Relaxed surfaces of CSc2B2 (R-3m)

Miller indices refer to the conventional cell with roughly a = 3.2 Å, c = 18.5 Å. A slab's termination, or an adsorbate's site, needn't be the most stable one. Unless it was free, the lattice is the bulk crystal's, which may come from another functional.

A (10-14) slab (24 B, 12 C and 24 Sc atoms), relaxed in r2SCAN with the first 20 atoms held:
60
Lattice="3.2047 0 0 0 14.6726 0 0 0 28.4778" pbc="T T F"
C 0 2.8 12.243
C 0 10.136 12.243
B 1.602 6.931 13.043
B 1.602 14.268 13.043
Sc 0 4.839 13.195
Sc 0 12.175 13.195
Sc 1.602 2.161 13.687
Sc 1.602 9.497 13.687
B 0 0.068 13.839
B 0 7.404 13.839
C 1.602 4.2 14.639
C 1.602 11.536 14.639
B 0 0.995 15.44
B 0 8.331 15.44
Sc 1.602 6.239 15.591
Sc 1.602 13.575 15.591
Sc 0 3.561 16.084
Sc 0 10.897 16.084
B 1.602 1.468 16.235
B 1.602 8.804 16.235
Sc 2.868 2.544 8.064
Sc 0.337 9.88 8.064
B 1.302 4.182 8.49
B 1.903 11.518 8.49
C 0.45 0.718 8.957
Sc 1.257 6.534 9.012
C 2.754 8.054 8.957
Sc 1.948 13.871 9.012
B 2.948 4.649 9.134
B 0.257 11.985 9.134
C 1.359 1.484 9.604
C 1.846 8.821 9.604
B 3.029 5.589 10.708
B 0.176 12.925 10.708
Sc 1.52 3.481 10.851
Sc 1.684 10.817 10.851
Sc 0.005 0.71 11.345
Sc 3.199 8.046 11.345
B 1.503 6.043 11.469
B 1.701 13.379 11.469
C 0.001 5.636 17.107
C 3.203 12.973 17.107
B 1.603 2.368 17.796
B 1.602 9.705 17.796
Sc 3.204 0.309 18.022
Sc 0.001 7.646 18.022
Sc 1.603 4.919 18.43
Sc 1.601 12.256 18.43
B 0 2.764 18.583
B 0 10.1 18.583
C 1.604 7.056 19.702
C 1.601 14.392 19.702
Sc 1.602 1.869 20.176
Sc 1.602 9.206 20.176
B 0 3.76 20.255
B 3.204 11.096 20.255
B 1.603 4.224 20.77
B 1.602 11.56 20.77
Sc 0.001 6.143 20.892
Sc 3.204 13.48 20.892

A (01-15) slab (12 B, 6 C and 12 Sc atoms), relaxed in r2SCAN:
30
Lattice="3.2047 0 0 1.6023 7.8437 0 0 0 26.8584" pbc="T T F"
B 3.205 2.375 7.767
Sc 1.602 4.653 7.809
C 3.205 6.195 7.779
Sc 1.602 7.704 7.815
B 1.602 1.971 8.107
B 1.602 0.849 9.725
C 1.602 4.568 10.049
Sc 3.205 3.01 10.106
Sc 3.205 6.131 10.068
B 3.205 0.36 10.42
B 1.602 7.118 11.928
Sc 1.602 1.346 12.306
C 3.205 2.939 12.316
Sc 1.602 4.527 12.32
B 3.205 6.581 12.681
B 3.205 5.494 14.177
C 1.602 1.292 14.543
Sc 1.602 7.547 14.538
Sc 3.205 2.885 14.552
B 1.602 4.956 14.93
B 1.602 3.871 16.438
Sc 1.602 1.221 16.752
Sc 3.205 5.944 16.791
C 1.602 7.506 16.809
B 3.205 3.382 17.134
B 3.205 2.26 18.751
Sc 1.602 4.37 19.044
Sc 1.602 7.422 19.05
B 1.602 1.856 19.092
C 3.205 5.879 19.079

A (11-26) slab (16 B, 8 C and 16 Sc atoms), relaxed in r2SCAN with the first 15 atoms held:
40
Lattice="5.5507 0 0 1.8502 7.0991 0 0 0 26.34" pbc="T T F"
Sc 6.476 3.787 11.161
B 1.85 1.383 11.741
B 5.551 1.376 11.738
C 4.626 4.929 11.739
Sc 2.775 6.072 12.317
Sc 3.7 3.063 12.591
B 2.775 0.653 13.167
B 4.626 0.66 13.171
C 1.85 4.206 13.169
Sc 5.551 5.348 13.747
Sc 0.925 2.34 14.021
C 4.626 3.483 14.599
B 1.85 7.029 14.597
B 3.7 7.035 14.601
Sc 2.775 4.625 15.177
C 4.958 7.037 8.046
Sc 3.718 2.004 8.08
Sc 6.512 5.004 8.338
C 4.391 5.98 8.499
B 1.783 2.806 9.073
B 5.671 2.787 9.066
Sc 0.99 0.513 9.486
Sc 3.673 4.413 9.805
C 1.808 5.686 10.142
B 4.637 2.032 10.334
B 2.799 2.062 10.353
Sc 5.593 6.849 10.884
Sc 3.682 1.597 15.451
B 4.634 6.335 15.99
B 6.46 6.323 15.971
C 1.859 2.727 16.185
Sc 5.556 3.863 16.595
Sc 0.85 0.832 16.77
B 1.881 5.613 17.438
B 3.696 5.636 17.426
C 4.526 1.959 17.567
Sc 2.867 3.331 18.044
Sc 3.809 0.077 18.188
B 4.796 5.04 18.54
B 6.36 5.013 18.549

A (20-25) slab (32 B, 16 C and 32 Sc atoms), relaxed in r2SCAN with the first 30 atoms held:
80
Lattice="6.4093 0 0 -1.6023 13.4873 0 0 0 25.1141" pbc="T T F"
B 1.602 10.516 11.147
B 4.807 10.516 11.147
Sc 0 1.837 11.361
Sc 3.205 1.837 11.361
C 0 7.22 11.365
C 3.205 7.22 11.365
Sc 0 12.602 11.37
Sc 3.205 12.602 11.37
B 1.602 3.924 11.584
B 4.807 3.924 11.584
B 0 4.248 12.45
B 3.205 4.248 12.45
C 1.602 0.952 12.669
C 4.807 0.952 12.669
Sc 1.602 6.334 12.673
Sc 4.807 6.334 12.673
Sc 0 9.057 12.664
Sc 3.205 9.057 12.664
B 1.602 11.143 12.887
B 4.807 11.143 12.887
B 0 11.467 13.754
B 3.205 11.467 13.754
Sc 0 0.066 13.977
Sc 3.205 0.066 13.977
Sc 1.602 2.789 13.968
Sc 4.807 2.789 13.968
C 1.602 8.171 13.972
C 4.807 8.171 13.972
B 0 4.875 14.191
B 3.205 4.875 14.191
Sc 0.004 7.337 7.488
Sc 3.201 7.335 7.489
Sc 1.603 4.229 7.657
Sc 4.808 4.384 7.682
C 0.001 12.646 7.683
B 1.604 9.211 7.987
B 4.804 9.214 7.986
Sc 4.807 1.423 8.405
C 1.604 6.216 8.505
C 4.806 6.305 8.568
B 0 9.542 8.574
B 3.204 9.548 8.563
Sc 1.603 0.935 8.69
Sc 1.58 11.602 8.653
Sc 4.83 11.606 8.654
B 0.007 3.146 9.068
B 3.198 3.146 9.067
C 3.204 13.047 9.276
C 3.479 0.06 9.84
C 6.135 0.06 9.839
B 1.602 3.337 9.907
B 4.807 3.378 9.909
Sc 0.007 5.386 10.084
Sc 3.198 5.383 10.083
Sc 1.603 8.124 10.128
Sc 4.806 8.128 10.129
B 3.204 10.243 10.346
B 0 10.264 10.325
B 1.603 5.149 15.02
B 4.807 5.132 15.016
Sc 1.6 10.158 15.101
Sc 4.809 10.185 15.075
Sc 0.009 7.171 15.176
Sc 3.195 7.171 15.177
C 0.002 1.898 15.53
C 3.204 1.899 15.533
B 0 12.059 15.529
B 3.204 12.053 15.533
B 1.604 12.408 16.126
B 4.806 12.411 16.128
Sc 0.011 3.909 16.425
Sc 3.194 3.911 16.427
Sc 1.602 0.802 16.586
Sc 4.808 0.804 16.589
B 4.809 5.723 16.741
B 1.599 5.715 16.791
B -0.144 6.19 17.428
B 3.359 6.198 17.431
C 2.286 7.144 17.473
C 0.92 7.154 17.465

A (10-14) slab (48 B, 24 C and 48 Sc atoms), relaxed in r2SCAN:
120
Lattice="7.3363 0 0 0 12.8187 0 0 0 29.2785" pbc="T T F"
Sc 2.666 9.603 7.935
Sc 2.311 3.269 8.246
Sc 2.359 12.774 8.227
C 0.99 1.592 8.254
Sc 2.306 6.445 8.406
B 4.128 1.609 8.544
B 4.174 4.817 8.507
B 4.207 7.991 8.49
B 4.193 11.241 8.484
Sc 6.543 11.162 9.042
Sc 6.398 1.599 9.092
B 4.615 3.218 9.058
Sc 6.534 4.796 9.091
B 4.66 6.413 9.09
Sc 6.531 8.085 9.072
C 0.812 9.635 9.129
B 4.664 9.617 9.127
B 4.621 12.813 9.106
C 1.389 8.294 9.384
C 1.391 10.963 9.474
C 1.403 1.539 9.605
C 1.337 4.87 9.587
B 5.629 3.214 10.712
B 5.639 6.409 10.701
B 5.601 9.621 10.711
B 5.62 12.807 10.707
Sc 3.459 11.194 10.836
Sc 3.448 1.589 10.853
Sc 3.469 4.807 10.85
Sc 3.5 8.047 10.853
Sc 0.761 3.213 11.253
Sc 0.737 6.404 11.286
Sc 0.753 12.796 11.264
Sc 0.696 9.615 11.405
B 6.056 1.601 11.496
B 6.037 4.809 11.49
B 6.054 8.009 11.486
B 6.041 11.218 11.48
C 2.753 3.209 12.203
C 2.757 6.427 12.155
C 2.765 9.609 12.191
C 2.747 12.808 12.195
B 6.945 1.605 13.056
B 6.955 4.8 13.051
B 6.956 8.006 13.06
B 6.958 11.224 13.051
Sc 4.856 3.204 13.207
Sc 4.864 6.412 13.202
Sc 4.861 9.616 13.214
Sc 4.853 12.814 13.201
Sc 2.132 1.602 13.692
Sc 2.137 4.808 13.687
Sc 2.143 8.008 13.69
Sc 2.135 11.219 13.69
B 0.067 0.001 13.846
B 0.067 3.204 13.846
B 0.069 6.41 13.85
B 0.069 9.613 13.858
C 4.202 1.594 14.645
C 4.197 4.815 14.633
C 4.198 8.014 14.638
C 4.201 11.214 14.641
B 0.994 0 15.429
B 0.996 3.206 15.433
B 0.996 6.408 15.432
B 0.994 9.616 15.42
Sc 6.263 1.601 15.592
Sc 6.267 4.807 15.587
Sc 6.264 8.01 15.588
Sc 6.257 11.22 15.588
Sc 3.544 3.206 16.072
Sc 3.546 6.414 16.077
Sc 3.538 9.612 16.065
Sc 3.535 12.816 16.076
B 1.445 1.609 16.228
B 1.455 4.805 16.223
B 1.441 8.004 16.227
B 1.443 11.222 16.219
C 5.646 3.201 17.075
C 5.652 6.42 17.083
C 5.634 9.619 17.087
C 5.642 12.801 17.123
B 2.362 1.6 17.789
B 2.343 4.809 17.782
B 2.358 8.01 17.799
B 2.345 11.219 17.792
Sc 0.367 9.613 17.873
Sc 0.326 0.006 17.992
Sc 0.302 3.196 18.025
Sc 0.31 6.432 18.015
Sc 4.93 1.602 18.428
Sc 4.952 4.821 18.425
Sc 4.94 8.034 18.443
Sc 4.9 11.181 18.425
B 2.761 0 18.578
B 2.77 3.195 18.566
B 2.779 6.421 18.571
B 2.798 9.607 18.568
C 7.063 1.54 19.692
C 6.996 4.871 19.673
C 7.008 8.265 19.805
C 7.01 10.934 19.894
C 0.251 9.593 20.149
Sc 1.865 1.613 20.188
B 3.784 3.192 20.22
Sc 2.001 4.81 20.187
B 3.778 6.415 20.172
Sc 1.856 8.066 20.236
B 3.735 9.611 20.151
Sc 1.868 11.143 20.207
B 3.739 12.815 20.188
B 4.271 4.801 20.735
B 4.226 1.592 20.771
B 4.207 7.987 20.795
B 4.192 11.237 20.789
Sc 6.094 12.783 20.873
Sc 6.088 3.14 21.033
C 0.073 4.817 21.024
Sc 6.04 6.454 21.052
Sc 5.733 9.625 21.343
